Relaxed surfaces of AcMg2Bi2 (P-3m1)

Miller indices refer to the conventional cell with roughly a = 4.8 Å, c = 7.8 Å. A slab's termination, or an adsorbate's site, needn't be the most stable one. Unless it was free, the lattice is the bulk crystal's, which may come from another functional.

A (01-11) slab (4 Ac, 8 Bi and 8 Mg atoms), relaxed in r2SCAN+rVV10:
20
Lattice="4.8605 0 0 -2.4302 8.8845 0 0 0 29.1769" pbc="T T F"
Mg 2.431 5.251 8.527
Bi 0 6.65 8.617
Bi 2.43 2.495 9.067
Ac 0 0.176 9.322
Mg 0 3.795 10.169
Mg 0 7.058 11.543
Bi 2.431 8.412 12.534
Ac 2.431 2.039 12.686
Bi 0 4.498 13.021
Mg 2.43 5.811 13.846
Mg 0 0.172 15.331
Bi 2.43 1.485 16.156
Ac 0 3.944 16.491
Bi 2.43 6.455 16.643
Mg 0 7.809 17.634
Mg 2.43 2.188 19.008
Ac 2.43 5.807 19.855
Bi 0 3.488 20.11
Mg 0 0.732 20.65
Bi 0 8.218 20.56

A (0001) slab (2 Ac, 4 Bi and 4 Mg atoms), relaxed in r2SCAN+rVV10:
10
Lattice="4.8605 0 0 -2.4302 4.2093 0 0 0 29.2942" pbc="T T F"
Mg 0 2.806 8.164
Bi 2.43 1.403 8.522
Ac 0 0 10.692
Bi 0 2.806 12.754
Mg 2.43 1.403 13.581
Mg 0 2.806 15.713
Bi 2.43 1.403 16.54
Ac 0 0 18.602
Bi 0 2.806 20.773
Mg 2.43 1.403 21.13

A (11-21) slab (6 Ac, 12 Bi and 12 Mg atoms), relaxed in r2SCAN+rVV10:
30
Lattice="8.4186 0 0 4.2093 8.1929 0 0 0 29.0863" pbc="T T F"
Bi 5.684 5.597 8.112
Mg 4.343 3.032 8.554
Ac 8.309 7.462 8.924
Bi 6.95 1.216 9.171
Mg 1.523 1.981 9.318
Mg 7.076 4.021 10.086
Bi 9.871 4.823 10.408
Ac 4.19 6.746 10.894
Bi 2.792 0.493 11.747
Mg 5.67 1.339 11.8
Mg 2.772 3.316 12.524
Bi 5.592 4.14 12.753
Ac 8.43 5.997 13.38
Bi 11.241 7.969 13.936
Mg 1.417 0.556 14.299
Mg 7.002 2.591 14.787
Bi 9.806 3.37 15.15
Ac 4.198 5.343 15.707
Bi 7.036 7.2 16.333
Mg 9.856 8.024 16.562
Mg 2.749 1.808 17.286
Bi 5.627 2.654 17.339
Ac 8.438 4.593 18.193
Bi 11.176 6.517 18.678
Mg 5.552 7.319 19
Mg 6.895 1.166 19.768
Bi 1.469 1.931 19.915
Ac 4.319 3.878 20.162
Mg 4.076 0.114 20.532
Bi 6.944 5.742 20.974

A (01-13) slab (6 Ac, 12 Bi and 12 Mg atoms), relaxed in r2SCAN+rVV10:
30
Lattice="4.8605 0 0 -2.4302 14.8554 0 0 0 28.876" pbc="T T F"
Bi 2.43 2.28 7.884
Mg 0 3.816 8.228
Ac 0 0.186 9.018
Mg 2.43 10.773 9.473
Mg 2.43 7.849 9.628
Bi 0 12.635 9.661
Bi 0 6.079 10.02
Ac 2.43 3.769 11.07
Mg 0 14.494 11.982
Bi 0 1.372 12.136
Mg 0 11.07 12.157
Bi 2.43 9.416 12.372
Ac 0 7.218 13.261
Mg 0 3.327 14.312
Bi 2.43 4.964 14.371
Bi 0 12.927 14.505
Mg 2.43 14.564 14.564
Ac 2.43 10.672 15.615
Bi 0 8.475 16.504
Bi 0 1.664 16.74
Mg 2.43 6.821 16.719
Mg 2.43 3.397 16.894
Ac 0 14.122 17.806
Bi 2.43 11.812 18.856
Bi 2.43 5.255 19.215
Mg 0 10.042 19.248
Mg 0 7.118 19.403
Ac 0 2.849 19.858
Mg 2.43 14.075 20.648
Bi 2.43 0.755 20.992

A (01-12) slab (6 Ac, 12 Bi and 12 Mg atoms), relaxed in r2SCAN+rVV10:
30
Lattice="4.8605 0 0 0 11.493 0 0 0 31.2068" pbc="T T F"
Bi 2.43 2.594 7.934
Mg 0 4.414 7.934
Mg 0 7.396 8.178
Ac 0 0.319 8.495
Bi 2.43 9.243 8.705
Bi 0 5.567 10.84
Mg 2.43 7.243 10.869
Ac 2.43 3.258 11.275
Mg 2.43 10.599 11.324
Bi 0 0.751 11.831
Bi 2.43 8.608 13.533
Mg 0 10.18 13.941
Ac 0 6.249 14.219
Mg 0 2.197 14.369
Bi 2.43 3.777 14.73
Bi 0 0.147 16.477
Mg 2.43 1.726 16.838
Ac 2.43 9.168 16.988
Mg 2.43 5.236 17.266
Bi 0 6.808 17.673
Bi 2.43 3.173 19.376
Ac 0 0.666 19.931
Mg 0 4.818 19.882
Mg 0 8.173 20.337
Bi 2.43 9.85 20.367
Bi 0 6.174 22.502
Ac 2.43 3.604 22.712
Mg 2.43 8.021 23.028
Bi 0 1.329 23.272
Mg 2.43 11.002 23.273
